Relaxed structures: Sr2AlTaO6

In Sr2AlTaO6, one Al atom in 4 was replaced by V or Ir. All runs used one cell of 40 atoms, in which the atoms and the lattice relaxed.

V substituting for Al in Sr2AlTaO6 (Fm-3m), 1 in 4, spin-polarized, relaxed in r2SCAN:
{"group": "Pm-3m", "cell": {"a": 7.822}, "sites": [["Al", "3c", 0, 0.5, 0.5], ["O", "6e", 0, 0, 0.2501], ["O", "6f", 0.2463, 0.5, 0.5], ["O", "12h", 0, 0.2546, 0.5], ["Sr", "8g", 0.251, 0.251, 0.251], ["Ta", "1b", 0.5, 0.5, 0.5], ["Ta", "3d", 0, 0, 0.5], ["V", "1a", 0, 0, 0]]}

V substituting for Al in Sr2AlTaO6 (Fm-3m), 1 in 4, spin-polarized, relaxed in PBEsol:
{"group": "Pm-3m", "cell": {"a": 7.797}, "sites": [["Al", "3c", 0, 0.5, 0.5], ["O", "6e", 0, 0, 0.2487], ["O", "6f", 0.2461, 0.5, 0.5], ["O", "12h", 0, 0.2548, 0.5], ["Sr", "8g", 0.2509, 0.2509, 0.2509], ["Ta", "1b", 0.5, 0.5, 0.5], ["Ta", "3d", 0, 0, 0.5], ["V", "1a", 0, 0, 0]]}

Ir substituting for Al in Sr2AlTaO6 (Fm-3m), 1 in 4, relaxed in r2SCAN:
{"group": "Pm-3m", "cell": {"a": 7.839}, "sites": [["Al", "3c", 0, 0.5, 0.5], ["Ir", "1a", 0, 0, 0], ["O", "6e", 0, 0, 0.2538], ["O", "6f", 0.2467, 0.5, 0.5], ["O", "12h", 0, 0.255, 0.5], ["Sr", "8g", 0.2517, 0.2517, 0.2517], ["Ta", "1b", 0.5, 0.5, 0.5], ["Ta", "3d", 0, 0, 0.5]]}

Ir substituting for Al in Sr2AlTaO6 (Fm-3m), 1 in 4, relaxed in PBEsol:
{"group": "Pm-3m", "cell": {"a": 7.815}, "sites": [["Al", "3c", 0, 0.5, 0.5], ["Ir", "1a", 0, 0, 0], ["O", "6e", 0, 0, 0.2528], ["O", "6f", 0.2465, 0.5, 0.5], ["O", "12h", 0, 0.2552, 0.5], ["Sr", "8g", 0.2518, 0.2518, 0.2518], ["Ta", "1b", 0.5, 0.5, 0.5], ["Ta", "3d", 0, 0, 0.5]]}
